Relaxed structures: amorphous Si oxynitride with 48% N

A learned potential made each cell by melting and quenching, and DFT then relaxed it at 0 K.

A cell of the glass, with its volume free (N30O33Si39), relaxed in r2SCAN+rVV10:
102
Lattice="10.5785 0 0 0 10.5785 0 0 0 10.5785" pbc="T T T"
O 1.703 10.193 0.087
O 10.164 3.308 0.278
N 8.019 2.017 0.41
N 0.66 6.846 0.366
O 8.39 7.606 0.448
Si 9.525 6.48 0.542
Si 6.371 1.847 0.725
Si 4.63 4.392 1.051
O 10.265 0.96 1.168
O 5.667 3.145 1.392
Si 6.697 9.505 1.361
Si 9.316 2.468 1.532
O 3.253 3.624 1.466
O 3.108 8.411 1.514
Si 2.316 9.853 1.55
O 4.689 5.915 1.721
O 5.938 0.464 1.794
O 5.629 8.395 1.876
O 3.451 0.39 1.971
Si 0.772 6.505 2.052
N 9.678 6.232 2.203
Si 4.307 7.465 2.207
O 8.025 9.699 2.246
O 0.975 2.564 2.418
O 9.031 3.875 2.391
Si 2.134 3.67 2.64
N 1.084 10.182 2.681
N 1.821 5.34 2.756
Si 4.631 0.42 3.034
Si 0.318 1.146 3.075
N 9.225 1.528 3.155
N 1.068 7.555 3.314
O 7.087 2.839 3.409
Si 9.166 5.131 3.367
N 3.72 7.343 3.857
Si 0.703 9.051 3.871
Si 8.182 9.655 3.877
Si 2.213 6.486 4.01
N 4.95 1.65 4.121
N 7.644 5.571 4.129
O 7.313 8.308 4.104
N 2.692 3.233 4.183
O 5.281 4.418 4.318
O 9.734 9.398 4.299
Si 8.066 1.91 4.355
Si 6.879 4.084 4.439
N 4.725 9.826 4.386
Si 4.315 3.147 4.588
O 10.234 4.853 4.63
N 7.369 0.352 4.791
N 0.67 1.315 4.792
Si 3.543 8.69 4.973
Si 7.456 7.04 5.051
N 1.867 9.305 5.142
Si 5.673 0.47 5.225
Si 1.73 2.482 5.446
N 1.797 6.222 5.643
N 7.741 3.121 5.677
O 8.867 7.228 5.836
Si 1.237 0.112 5.926
Si 0.512 5.125 6
O 4.255 3.109 6.18
O 6.308 7.312 6.219
N 2.441 1.192 6.444
O 3.675 8.005 6.485
N 1.321 3.703 6.607
O 5.175 0.839 6.751
O 10.571 10.234 6.912
Si 3.852 1.795 7.048
Si 2.67 6.808 7.01
O 7.702 5.324 7.229
Si 7.744 3.694 7.327
O 10.229 5.741 7.264
Si 8.8 6.529 7.309
N 3.442 5.412 7.72
Si 6.369 7.873 7.764
O 6.294 3.288 7.96
Si 2.372 4.019 8.015
O 5.982 9.455 7.956
Si 9.697 10.554 8.231
N 8.06 0.68 8.329
O 1.679 7.295 8.251
N 8.042 7.753 8.294
N 3.524 2.687 8.479
N 8.991 3.35 8.463
O 5.424 6.989 8.742
Si 6.564 0.072 8.967
Si 5.131 2.996 9.058
Si 4.352 5.846 9.112
N 10.418 1.241 9.166
N 1.235 4.673 9.187
Si 8.805 1.92 9.38
Si 10.15 4.178 9.493
Si 1.651 6.35 9.631
N 9.842 9.432 9.585
N 5.687 1.445 9.751
Si 8.372 8.609 9.763
O 9.248 5.518 9.854
N 4.954 4.476 9.955
O 3.208 6.431 10.147
N 7.025 9.605 10.287
Si 0.175 0.142 10.428

A cell of the glass, with its volume free (N30O33Si39), relaxed in r2SCAN+rVV10:
102
Lattice="10.7125 0 0 0 10.7125 0 0 0 10.7125" pbc="T T T"
N 0.042 2.323 0.015
Si 6.355 3.64 0.089
Si 1.073 3.668 0.096
O 6.109 10.29 0.349
N 8.056 4.256 0.363
O 10.032 6.472 0.378
N 8.069 8.656 0.379
Si 4.634 6.185 0.463
N 5.055 7.855 0.513
O 2.227 7.965 0.551
O 5.397 4.832 0.808
Si 6.441 8.796 0.983
O 9.697 10.657 0.973
N 3.951 1.035 1.164
O 6.497 2.323 1.187
Si 8.968 7.421 1.189
Si 5.687 0.857 1.269
Si 10.618 1.246 1.35
Si 3.542 8.238 1.436
O 1.364 0.616 1.523
O 0.941 4.27 1.572
O 3.589 6.544 1.848
N 7.682 6.492 1.861
Si 8.092 4.831 2.03
Si 2.788 0.321 2.248
O 10.079 2.328 2.479
O 9.894 7.834 2.466
N 3.247 9.396 2.594
N 6.487 0.605 2.741
N 6.474 8.675 2.708
Si -0.001 3.837 2.822
N 7.023 3.99 3.033
N 9.573 5.078 3.012
Si 6.649 2.275 3.181
Si 6.917 7.123 3.277
O 5.097 2.671 3.502
Si 3.968 6.242 3.459
O 3.732 4.666 3.588
O 2.385 1.007 3.671
N 5.622 6.155 3.688
Si 9.665 6.708 3.664
Si 5.406 4.313 3.803
Si 6.329 10.004 3.778
O 0.965 3.671 4.064
N 3.065 7.279 4.405
O 4.858 9.892 4.42
O 10.212 0.617 4.509
N 8.21 7.235 4.465
Si 3.382 9.072 4.554
Si 1.191 0.582 4.732
N 7.43 1.961 4.731
O 0.138 7.049 4.723
N 1.581 9.613 4.87
N 7.699 9.974 4.91
Si 8.601 0.758 5.101
Si 1.263 3.412 5.612
N 5.438 4.059 5.603
Si 0.62 8.362 5.599
Si 8.262 8.514 5.601
O 1.547 1.799 5.824
Si 2.647 6.441 5.893
Si 6.706 2.96 5.95
N 2.403 4.649 6.042
O 3.825 9.026 6.234
O 10.592 3.607 6.433
N 9.851 8.945 6.445
O 8.012 3.788 6.463
Si 4.094 4.608 6.469
N 8.949 1.14 6.745
O 4.1 6.229 6.69
N 1.662 7.561 6.709
Si 9.262 2.923 7.028
O 7.607 7.942 7.027
O 6.028 2.209 7.273
Si 2.715 8.801 7.319
O 1.791 10.143 7.502
Si 9.705 10.527 7.587
O 3.991 3.963 8.073
Si 8.858 7.862 8.069
N 0.008 0.928 8.48
Si 5.548 3.147 8.487
N 9.199 3.308 8.694
N 9.122 6.223 8.707
Si 1.54 0.327 8.832
O 3.139 8.45 8.845
N 9.128 9.416 8.829
N 6.586 4.33 9.087
O 2.869 1.146 9.212
O 0.655 7.599 9.187
Si 8.248 4.621 9.336
Si 2.845 4.621 9.396
Si 9.703 1.914 9.488
N 1.089 4.928 9.558
Si 10.643 6.227 9.604
Si 1.843 8.477 9.826
O 8.414 0.939 9.873
N 5.178 2.448 9.936
O 3.706 5.899 9.866
O 1.312 9.969 10.029
Si 3.645 1.93 10.433
Si 8.774 10.104 10.411
N 2.725 3.358 10.509

A cell of the glass, with its volume free (N30O33Si39), relaxed in r2SCAN+rVV10:
102
Lattice="10.6813 0 0 0 10.6813 0 0 0 10.6813" pbc="T T T"
Si 3.428 0.523 0.031
Si 5.444 3.408 0.236
N 0.085 2.271 0.283
O 8.227 3.101 0.316
Si 0.683 5.704 0.339
O 4.95 0.05 0.43
O 0.769 9.915 0.4
O 6.279 4.709 0.648
O 2.914 8.429 0.824
Si 9.709 3.51 0.935
Si 0.693 0.774 1.033
Si 6.822 6.201 0.971
N 0.234 7.223 0.99
N 5.594 7.488 1.099
Si 1.328 8.604 1.211
O 7.529 0.359 1.423
N 2.423 1.042 1.366
O 1.131 4.585 1.438
N 3.331 5.976 1.416
Si 5.957 0.692 1.497
O 5.588 2.296 1.452
O 8.855 8.793 1.564
Si 3.99 7.497 1.681
Si 9.481 7.355 2.042
N 8.098 6.268 2.124
N 10.096 0.514 2.18
Si 8.702 10.238 2.259
Si 2.29 5.083 2.481
N 9.651 3.434 2.629
N 3.269 3.682 2.802
O 1.353 8.754 2.826
O 5.544 10.586 2.846
Si 2.579 2.052 2.919
Si 10.259 1.832 3.226
N 5.731 5.34 3.226
O 3.998 8.074 3.157
Si 7.248 5.874 3.64
N 1.132 1.989 3.663
Si 4.543 4.36 3.683
N 1.761 5.995 3.716
N 9.984 7.509 3.713
O 3.767 1.448 3.912
Si 1.088 7.485 3.904
N 8.36 9.91 3.988
Si 4.777 0.276 4.176
N 8.837 1.91 4.345
Si 9.118 3.636 4.251
O 7.978 4.704 4.513
Si 8.762 8.285 4.623
N 7.349 7.275 4.666
Si 3.691 8.222 4.697
Si 7.988 0.616 4.918
O 4.185 9.752 5.034
O 6.1 0.707 5.143
O 4.373 4.036 5.231
N 2.08 8.102 5.239
O 4.728 7.187 5.429
O 10.187 3.867 5.484
Si 6.253 7.463 5.938
O 9.278 8.375 6.146
O 1.985 3.321 6.376
O 6.367 9.006 6.453
N 7.843 0.482 6.63
Si 0.386 3.061 6.583
Si 3.468 3.926 6.562
N 10.6 1.359 6.749
Si 6.251 10.584 6.686
Si 2.116 8.447 6.882
O 2.012 10.082 7.083
O 3.472 5.415 7.227
O 4.361 2.911 7.433
N 6.21 6.51 7.393
Si 9.183 0.674 7.589
O 0.851 7.728 7.61
N 3.659 8.203 7.597
Si 9.962 8.156 7.596
Si 0.783 0.187 7.699
N 5.067 0.301 7.815
Si 4.41 6.606 7.812
N 10.045 9.883 8.057
N 0.041 3.719 8.195
N 9.224 6.584 8.151
Si 7.531 6.185 8.493
Si 4.26 9.547 8.537
Si 4.829 1.879 8.555
O 8.061 4.464 8.652
Si 9.747 4.999 8.799
N 8.947 1.777 8.865
O 1.123 1.162 8.97
Si 10.644 2.299 9.279
O 5.58 8.91 9.262
N 6.121 2.61 9.47
Si 7.788 2.858 9.466
N 4.443 6.47 9.505
O 3.117 10.037 9.575
O 3.679 1.741 9.666
O 1.875 5.703 9.892
N 7.177 6.775 10.02
Si 5.649 7.549 10.095
O 3.979 3.981 10.497
N 9.957 4.913 10.5
Si 3.417 5.507 10.463

A cell of the glass, with its volume free (N30O33Si39), relaxed in r2SCAN+rVV10:
102
Lattice="10.6354 0 0 0 10.6354 0 0 0 10.6354" pbc="T T T"
O 2.738 5.202 0.061
N 7.976 6.201 0.259
Si 8.101 7.938 0.342
Si 1.605 8.463 0.337
O 3.575 0.842 0.498
O 0.783 9.791 0.78
O 4.877 6.11 0.95
N 6.47 8.344 0.85
Si 6.104 9.983 0.851
O 0.72 5.32 1.574
Si 2.268 4.757 1.692
O 2.008 7.835 1.763
O 8.893 7.804 1.809
O 9.88 2.937 1.95
Si 5.679 7.172 1.878
N 2.274 3.128 1.968
Si 8.268 6.292 2.037
Si 3.893 0.742 2.1
O 7.431 1.841 2.176
N 5.29 10.348 2.236
O 4.658 2.146 2.377
Si 10.465 4.365 2.547
O 2.94 5.711 2.836
N 4.492 7.856 2.828
Si 8.889 2.016 2.856
O 9.163 5.269 2.859
N 6.781 6.364 2.907
Si 6.111 2.28 3.036
Si 2.919 7.317 3.009
O 6.241 3.839 3.313
N 3.103 10.29 3.349
O 9.501 0.609 3.369
Si 4.637 9.387 3.497
Si 2.014 2.971 3.601
N 0.749 4.118 3.948
Si 6.334 5.209 4.136
O 8.695 2.932 4.163
O 1.419 1.584 4.278
O 6.154 1.401 4.386
O 3.365 3.236 4.485
N 2.61 7.998 4.64
Si 1.994 9.647 4.662
O 4.868 5.446 4.846
Si 9.589 0.038 4.903
N 0.058 9.323 4.932
N 5.564 9.322 4.965
Si 6.405 0.185 5.382
Si 0.662 4.982 5.388
O 8.008 10.427 5.38
Si 3.776 4.423 5.49
N 7.395 4.972 5.451
N 0.446 6.668 5.484
Si 8.469 3.66 5.559
O 8.522 7.331 5.682
Si 10.03 7.907 5.827
Si 1.325 1.323 5.907
N 2.367 5.277 5.866
Si 2.066 6.953 5.938
N 10.275 1.08 6.124
N 2.456 10.615 6.075
N 9.95 4.303 6.199
Si 5.453 8.364 6.419
O 7.963 2.447 6.55
Si 7.619 6.242 6.622
O 5.441 0.562 6.654
O 1.862 2.582 6.767
O 4.29 3.63 6.851
N 6.248 7.111 6.984
Si 3.92 0.02 7.115
Si 9.151 1.607 7.338
N 4.321 9.018 7.529
N 2.077 7.536 7.576
N 10.047 8.023 7.598
Si 3.222 2.739 7.681
Si 9.776 4.474 7.877
N 8.56 0.182 8.117
N 8.258 5.367 8.116
N 3.573 1.16 8.327
N 9.752 2.815 8.409
Si 0.631 7.082 8.427
N 0.557 5.326 8.526
Si 9.552 9.396 8.459
Si 3.377 8.022 8.563
O 0.336 10.084 8.908
O 4.142 6.657 9.019
N 2.79 3.291 9.227
Si 1.501 4.351 9.636
O 5.851 4.79 9.635
Si 7.526 5.027 9.707
Si 8.085 0.159 9.817
Si 2.911 1.609 9.859
N 8.656 9.093 9.903
O 0.706 7.489 10.017
O 2.906 8.75 9.971
O 1.368 1.362 10.139
Si 9.583 2.77 10.119
Si 4.514 5.586 10.134
Si 0.265 0.25 10.335
O 8.213 3.663 10.333
N 6.558 0.4 10.362
O 0.319 3.626 10.457
N 9.414 1.096 10.579

A cell of the glass, with its volume free (N30O33Si39), relaxed in r2SCAN+rVV10:
102
Lattice="10.8449 0 0 0 10.8449 0 0 0 10.8449" pbc="T T T"
O 1.256 10.117 0.005
Si 0.903 7.279 0.375
Si 10.528 9.935 0.385
Si 10.797 4.246 0.495
Si 9.413 6.856 0.532
Si 2.653 9.487 0.498
N 9.051 3.744 0.651
N 10.348 8.285 0.698
Si 5.209 3.211 0.835
N -0.001 5.896 0.844
N 5.141 6.792 0.812
N 2.41 7.797 0.988
N 7.895 6.335 1.129
O 1.137 3.381 1.205
N 3.859 4.193 1.382
O 3.268 10.637 1.409
N 6.25 4.36 1.528
O 10.107 0.043 1.622
N 5.326 1.664 1.606
Si 7.897 4.618 1.667
Si 4.953 5.505 2.024
Si 2.466 3.615 2.163
Si 3.953 0.9 2.334
O 7.739 0.21 2.687
Si 6.332 1.023 2.905
Si 9.339 0.415 2.994
N 2.851 2.116 3.017
O 2.061 4.816 3.134
N 8.254 4.302 3.333
O 10.113 6.453 3.339
O 9.672 1.935 3.448
N 4.979 0.074 3.473
N 4.789 6.286 3.522
O 0.794 8.504 3.533
O 1.736 10.822 3.666
O 6.7 2.186 3.914
Si 9.506 5.151 4.085
O 9.966 10.349 4.214
Si 2.112 1.384 4.394
Si 0.214 7.275 4.359
Si 0.669 9.863 4.389
Si 7.34 3.459 4.635
N 0.017 4.228 4.619
Si 1.79 4.85 4.737
Si 10.157 2.692 4.83
Si 4.639 7.145 4.881
O 1.426 6.437 5.016
Si 4.794 10.297 5.027
N 3.942 8.732 5.202
N 0.713 1.743 5.314
O 8.574 5.754 5.271
O 6.065 4.127 5.375
O 3.267 0.864 5.563
N 3.136 4.325 5.565
O 10.093 7.798 5.599
N 8.611 2.891 5.793
O 1.324 9.528 5.869
Si 4.671 4.657 6.133
N 5.907 10.647 6.117
N 5.114 6.41 6.379
Si 9.191 6.711 6.399
Si 2.704 8.886 6.465
Si 0.478 1.655 7.001
O 10.28 0.46 7.317
Si 3.19 0.844 7.256
O 0.036 3.187 7.263
O 2.496 7.548 7.33
N 7.821 6.965 7.417
Si 6.484 0.395 7.527
Si 8.128 2.867 7.526
N 10.058 5.789 7.55
N 6.606 2.111 7.62
N 3.337 10.028 7.59
O 4.932 4.235 7.714
Si 6.145 6.868 7.725
O 1.784 1.33 7.825
O 4.148 1.782 8.074
Si 0.258 4.56 8.116
O 1.772 5.115 8.059
N 7.912 10.272 8.085
O 5.654 8.421 8.212
Si 5.304 2.852 8.448
Si 8.618 5.867 8.514
Si 9.264 0.321 8.589
N 8.105 4.244 8.636
Si 2.192 6.575 8.584
Si 4.437 9.59 8.783
N 8.917 1.949 8.862
Si 6.873 9.446 9.143
N 5.679 10.689 9.057
O 6.325 6.265 9.306
O 3.493 6.37 9.543
O 1.081 7.226 9.567
N 10.715 3.979 9.664
Si 9.093 3.365 9.786
O 9.021 6.711 9.802
O 9.764 10.426 9.913
O 5.36 3.035 10.06
N 3.82 8.96 10.192
O 7.08 8.5 10.439
Si 6.643 6.908 10.842
Si 3.779 7.343 10.825
